Relaxed structures from a DFT study of cleavage through a sheet of interstitial H in the (0001) plane of Co (P63/mmc); 38.25 H per nm² or 2 per primitive cell of the plane, neutral cell, cut between atomic planes 1.98 Å apart

They can include metastable forms, forms that only their symmetry keeps from distorting, and reference structures, such as a clean host or a free molecule. Many lattices were held, and may come from another functional. Learned potentials proposed many of the starting structures, and made any amorphous part.

A slab (8 Co and 2 H atoms, net moment 11.4 μB), relaxed in PBEsol with the first 2 atoms held:
10
Lattice="2.4573 0 0 1.2287 2.1281 0 0 0 26.4" pbc="T T F"
Co 1.229 0.709 12.203
Co 2.457 1.419 14.187
H 1.225 2.122 5.366
Co 2.454 1.413 6.281
Co 1.226 0.704 8.245
Co 2.456 1.415 10.216
Co 1.23 0.713 16.175
Co 2.46 1.424 18.145
Co 1.232 0.715 20.109
H 2.461 0.006 21.024

A periodic cell of the crystal with a sheet of the guest (8 Co and 2 H atoms, net moment 11.5 μB), relaxed in PBEsol with its height free:
10
Lattice="2.4573 0 0 1.2287 2.1281 0 0 0 18.2552" pbc="T T T"
H 1.232 2.053 1.219
Co 2.461 1.343 2.136
Co 1.232 0.634 4.101
Co 2.461 1.343 6.072
Co 1.232 0.634 8.064
Co 2.461 1.343 10.04
Co 1.232 0.634 12.034
Co 2.461 1.343 14.004
Co 1.232 0.634 15.976
H 2.461 1.343 16.896

A periodic cell of the crystal with a sheet of the guest (8 Co and 2 H atoms, net moment 11.7 μB), relaxed in PBEsol with its height free:
10
Lattice="2.4573 0 0 1.2287 2.1281 0 0 0 16.2686" pbc="T T T"
Co 2.424 1.369 0.919
H 3.652 2.078 2.034
Co 1.195 0.659 3.118
Co 2.424 1.369 5.083
Co 1.195 0.659 7.07
Co 2.424 1.369 9.053
Co 1.195 0.659 11.036
Co 2.424 1.369 13.023
Co 1.195 0.659 14.987
H 3.652 2.078 16.072
